Relaxed structures from a DFT study of the gas-phase ligand exchange Ir(acac)(CO)2 + AlCl3 → IrCl(CO)2 + Al(acac)Cl2; acac: acetylacetonate

They can include metastable forms and fragments. Learned potentials proposed many of the starting structures.

A free molecule (7 C, 7 H, 1 Ir and 4 O atoms, singlet), relaxed in ωB97X-D3(BJ):
19
pbc="F F F"
Ir 0.398 1.299 -1.525
C -0.319 -2.861 -0.518
H -1.147 -3.022 -1.226
H 0.593 -3.262 -0.986
H -0.523 -3.403 0.414
C -0.147 -1.38 -0.297
O 0.098 -0.713 -1.358
C -0.259 -0.848 0.996
H -0.472 -1.541 1.81
C -0.119 0.51 1.32
C -0.262 0.961 2.75
H 0.667 1.461 3.062
H -1.071 1.705 2.812
H -0.477 0.128 3.433
O 0.129 1.45 0.493
C 0.635 1.132 -3.349
O 0.779 1.01 -4.479
C 0.666 3.122 -1.647
O 0.83 4.254 -1.704

The products' complex (1 Al, 7 C, 3 Cl, 7 H, 1 Ir and 4 O atoms, singlet), relaxed in ωB97X-D3(BJ):
23
pbc="F F F"
Ir -0.366 3.297 -2.243
C 0.25 -0.605 3.537
H 0.221 -1.559 4.078
H -0.573 0.042 3.876
H 1.191 -0.079 3.762
C 0.145 -0.788 2.052
O 0.138 0.302 1.367
C 0.047 -2.057 1.479
H 0.058 -2.934 2.124
C -0.137 -2.225 0.096
C -0.331 -3.587 -0.503
H -0.346 -4.38 0.255
H -1.272 -3.596 -1.074
H 0.486 -3.773 -1.218
O -0.167 -1.249 -0.728
C -0.792 3.545 -4.027
O -1.059 3.68 -5.13
C 0.118 5.075 -2.079
O 0.422 6.17 -1.961
Al 0.359 0.496 -0.43
Cl 0.129 2.797 0.016
Cl -0.926 0.988 -2.272
Cl 2.406 0.439 -0.975

An intermediate (1 Al, 7 C, 3 Cl, 7 H, 1 Ir and 4 O atoms, singlet), relaxed in ωB97X-D3(BJ):
23
pbc="F F F"
Ir -0.614 2.54 -0.699
C 0.421 -3.731 -0.042
H 0.027 -4.07 0.925
H 1.473 -4.052 -0.13
H -0.135 -4.188 -0.873
C 0.397 -2.239 -0.182
O 0.447 -1.766 -1.342
C 0.334 -1.408 0.985
H 0.374 -1.878 1.967
C 0.131 -0.055 0.917
C -0.05 0.789 2.138
H 0.231 0.235 3.042
H 0.559 1.702 2.051
H -1.103 1.096 2.232
O 0.067 0.577 -0.252
C -2.218 2.437 0.219
O -3.213 2.352 0.779
C -1.036 4.243 -1.254
O -1.276 5.301 -1.605
Al 0.955 -0.002 -1.816
Cl 3.032 -0.416 -1.618
Cl -0.213 0.095 -3.574
Cl 1.408 2.437 -1.869

The reactants' complex (1 Al, 7 C, 3 Cl, 7 H, 1 Ir and 4 O atoms, singlet), relaxed in ωB97X-D3(BJ):
23
pbc="F F F"
Ir 0.004 1.142 -1.593
C -0.729 -3.135 -1.104
H -0.74 -3.288 -2.191
H 0.13 -3.676 -0.672
H -1.641 -3.544 -0.645
C -0.579 -1.677 -0.782
O -0.202 -0.921 -1.708
C -0.867 -1.237 0.559
H -1.438 -1.91 1.198
C -0.368 -0.1 1.125
C -0.643 0.288 2.541
H 0.294 0.295 3.118
H -1.046 1.312 2.559
H -1.351 -0.405 3.011
O 0.423 0.743 0.439
C -0.439 1.357 -3.363
O -0.722 1.472 -4.465
C 0.145 2.986 -1.436
O 0.213 4.12 -1.341
Al 2.053 1.414 1.072
Cl 2.829 -0.148 2.273
Cl 3.173 1.735 -0.689
Cl 1.501 3.176 2.094
